Relaxed crystal structures

KYC3 (Pmmn), relaxed in r2SCAN:
{"group": "Pmmn", "origin": 2, "cell": {"a": 6.241, "b": 4.047, "c": 7.321}, "sites": [["K", "2a", 0.25, 0.25, 0.5998], ["Y", "2b", 0.25, 0.75, 0.0217], ["C", "2a", 0.25, 0.25, 0.2102], ["C", "4f", 0.4606, 0.25, 0.19]]}

NaYC3 (Pmmn), relaxed in r2SCAN:
{"group": "Pmmn", "origin": 2, "cell": {"a": 6.131, "b": 3.949, "c": 6.769}, "sites": [["Na", "2a", 0.25, 0.25, 0.6058], ["Y", "2b", 0.25, 0.75, 0.025], ["C", "2a", 0.25, 0.25, 0.2351], ["C", "4f", 0.464, 0.25, 0.2103]]}

KY2NiC5 (Pmn21), relaxed in r2SCAN:
{"group": "Pmn2_1", "cell": {"a": 4.228, "b": 11.058, "c": 6.224}, "sites": [["K", "2a", 0, 0.4337, 0.5], ["Y", "2a", 0, 0.1756, 0.0127], ["Y", "2a", 0.5, 0.1627, 0.5066], ["Ni", "2a", 0, 0.0081, 0.6217], ["C", "4b", 0.1586, 0.0015, 0.3192], ["C", "2a", 0.5, 0.3075, -0.0046], ["C", "2a", 0.5, 0.2874, 0.2055], ["C", "2a", 0.5, 0.3066, 0.7853]]}

CsY4Ni3C9 (Pmn21), relaxed in r2SCAN:
{"group": "Pmn2_1", "cell": {"a": 4.379, "b": 19.007, "c": 6.114}, "sites": [["Cs", "2a", 0, 0.4581, 0.473], ["Y", "2a", 0, 0.2917, 0.0025], ["Y", "2a", 0.5, 0.2828, 0.5006], ["Y", "2a", 0, 0.0946, 0], ["Y", "2a", 0.5, 0.0958, 0.5088], ["Ni", "2a", 0, -0.0004, 0.6127], ["Ni", "2a", 0, 0.1942, 0.6168], ["Ni", "2a", 0.5, 0.1877, 0.1126], ["C", "4b", 0.1551, 0.0002, 0.3071], ["C", "4b", 0.1535, 0.1894, 0.3058], ["C", "4b", 0.3442, 0.1895, 0.81], ["C", "2a", 0.5, 0.368, 0.9804], ["C", "2a", 0.5, 0.3525, 0.1918], ["C", "2a", 0.5, 0.3722, 0.7677]]}

CsY3ThNi3C9 (Pmn21), relaxed in r2SCAN:
{"group": "Pmn2_1", "cell": {"a": 4.387, "b": 19.206, "c": 6.123}, "sites": [["Cs", "2a", 0, 0.4571, 0.5017], ["Th", "2a", 0, 0.2927, 0.0042], ["Y", "2a", 0.5, 0.2816, 0.5015], ["Y", "2a", 0, 0.0936, 0.0001], ["Y", "2a", 0.5, 0.0947, 0.5049], ["Ni", "2a", 0, -0.0004, 0.6123], ["Ni", "2a", 0, 0.193, 0.6113], ["Ni", "2a", 0.5, 0.1866, 0.1095], ["C", "4b", 0.1546, -0.0001, 0.307], ["C", "4b", 0.1552, 0.188, 0.3023], ["C", "4b", 0.3443, 0.1857, 0.8066], ["C", "2a", 0.5, 0.3714, 1.0002], ["C", "2a", 0.5, 0.3627, 0.214], ["C", "2a", 0.5, 0.3627, 0.7872]]}

CsY3ThCoNi2C9 (Pmn21), relaxed in r2SCAN:
{"group": "Pmn2_1", "cell": {"a": 4.383, "b": 19.178, "c": 6.124}, "sites": [["Cs", "2a", 0, 0.457, 0.5032], ["Th", "2a", 0, 0.2906, 0.006], ["Y", "2a", 0.5, 0.2807, 0.501], ["Y", "2a", 0, 0.0939, 0.0001], ["Y", "2a", 0.5, 0.096, 0.504], ["Ni", "2a", 0, -0.0001, 0.6113], ["Ni", "2a", 0, 0.1929, 0.6129], ["Co", "2a", 0.5, 0.1867, 0.1103], ["C", "4b", 0.1544, 0.0001, 0.3051], ["C", "4b", 0.1554, 0.1879, 0.3022], ["C", "4b", 0.3428, 0.1865, 0.8118], ["C", "2a", 0.5, 0.3715, 0], ["C", "2a", 0.5, 0.363, 0.2137], ["C", "2a", 0.5, 0.3622, 0.7874]]}

KY4CoNi2C9 (Pmn21), relaxed in r2SCAN:
{"group": "Pmn2_1", "cell": {"a": 4.375, "b": 18.201, "c": 6.106}, "sites": [["K", "2a", 0, 0.4588, 0.4835], ["Y", "2a", 0, 0.3021, 0.0036], ["Y", "2a", 0.5, 0.2926, 0.4979], ["Y", "2a", 0, 0.1005, 0.0058], ["Y", "2a", 0.5, 0.1009, 0.5069], ["Ni", "2a", 0, 0.0007, 0.6163], ["Ni", "2a", 0, 0.2013, 0.6163], ["Co", "2a", 0.5, 0.1956, 0.1141], ["C", "4b", 0.1542, 0.0008, 0.3099], ["C", "4b", 0.1548, 0.1967, 0.3058], ["C", "4b", 0.3426, 0.1991, 0.8155], ["C", "2a", 0.5, 0.3823, 0.9749], ["C", "2a", 0.5, 0.3649, 0.1862], ["C", "2a", 0.5, 0.3885, 0.7625]]}

KY4CoNi2C9 (Pmn21), relaxed in PBEsol:
{"group": "Pmn2_1", "cell": {"a": 4.37, "b": 17.964, "c": 6.059}, "sites": [["K", "2a", 0, 0.4573, 0.4782], ["Y", "2a", 0, 0.301, 0.0048], ["Y", "2a", 0.5, 0.2916, 0.4976], ["Y", "2a", 0, 0.1003, 0.006], ["Y", "2a", 0.5, 0.1004, 0.5078], ["Ni", "2a", 0, 0.0003, 0.6166], ["Ni", "2a", 0, 0.2011, 0.6169], ["Co", "2a", 0.5, 0.1964, 0.1154], ["C", "4b", 0.1553, 0.0009, 0.3097], ["C", "4b", 0.1558, 0.1961, 0.3059], ["C", "4b", 0.342, 0.1989, 0.8149], ["C", "2a", 0.5, 0.3818, 0.9688], ["C", "2a", 0.5, 0.3613, 0.1805], ["C", "2a", 0.5, 0.3908, 0.755]]}

KY3ThCoNi2C9 (Pmn21), relaxed in r2SCAN:
{"group": "Pmn2_1", "cell": {"a": 4.379, "b": 18.417, "c": 6.116}, "sites": [["K", "2a", 0, 0.4573, 0.5037], ["Th", "2a", 0, 0.3031, 0.0063], ["Y", "2a", 0.5, 0.2923, 0.501], ["Y", "2a", 0, 0.0978, 0.0002], ["Y", "2a", 0.5, 0.1, 0.5039], ["Ni", "2a", 0, -0.0001, 0.6112], ["Ni", "2a", 0, 0.201, 0.613], ["Co", "2a", 0.5, 0.1945, 0.1102], ["C", "4b", 0.1546, 0.0001, 0.305], ["C", "4b", 0.1555, 0.1957, 0.3022], ["C", "4b", 0.3427, 0.1944, 0.8119], ["C", "2a", 0.5, 0.3866, -0.0002], ["C", "2a", 0.5, 0.3783, 0.2141], ["C", "2a", 0.5, 0.3778, 0.7866]]}

KY3ThCoNi2C9 (Pc), relaxed in r2SCAN:
{"group": "Pn", "cell": {"a": 4.461, "b": 18.275, "c": 5.958, "beta": 90.92}, "sites": [["K", "2a", 0.7519, 0.4904, 0.7864], ["Th", "2a", 0.02, 0.3013, 0.0236], ["Y", "2a", 0.481, 0.2946, 0.4892], ["Y", "2a", 0.0004, 0.1005, 0.0036], ["Y", "2a", 0.4974, 0.1008, 0.5045], ["Ni", "2a", -0.0004, -0.0004, 0.6161], ["Co", "2a", -0.0034, 0.198, 0.6154], ["Ni", "2a", 0.5031, 0.1923, 0.1095], ["C", "2a", 0.1524, 0.0005, 0.3045], ["C", "2a", 0.8489, 0, 0.3045], ["C", "2a", 0.1585, 0.1988, 0.31], ["C", "2a", 0.8418, 0.1989, 0.3106], ["C", "2a", 0.3454, 0.1992, 0.8019], ["C", "2a", 0.6535, 0.201, 0.8018], ["C", "2a", 0.7338, 0.3905, 0.2799], ["C", "2a", 0.5279, 0.3734, 0.1173], ["C", "2a", -0.0548, 0.3808, 0.4371]]}
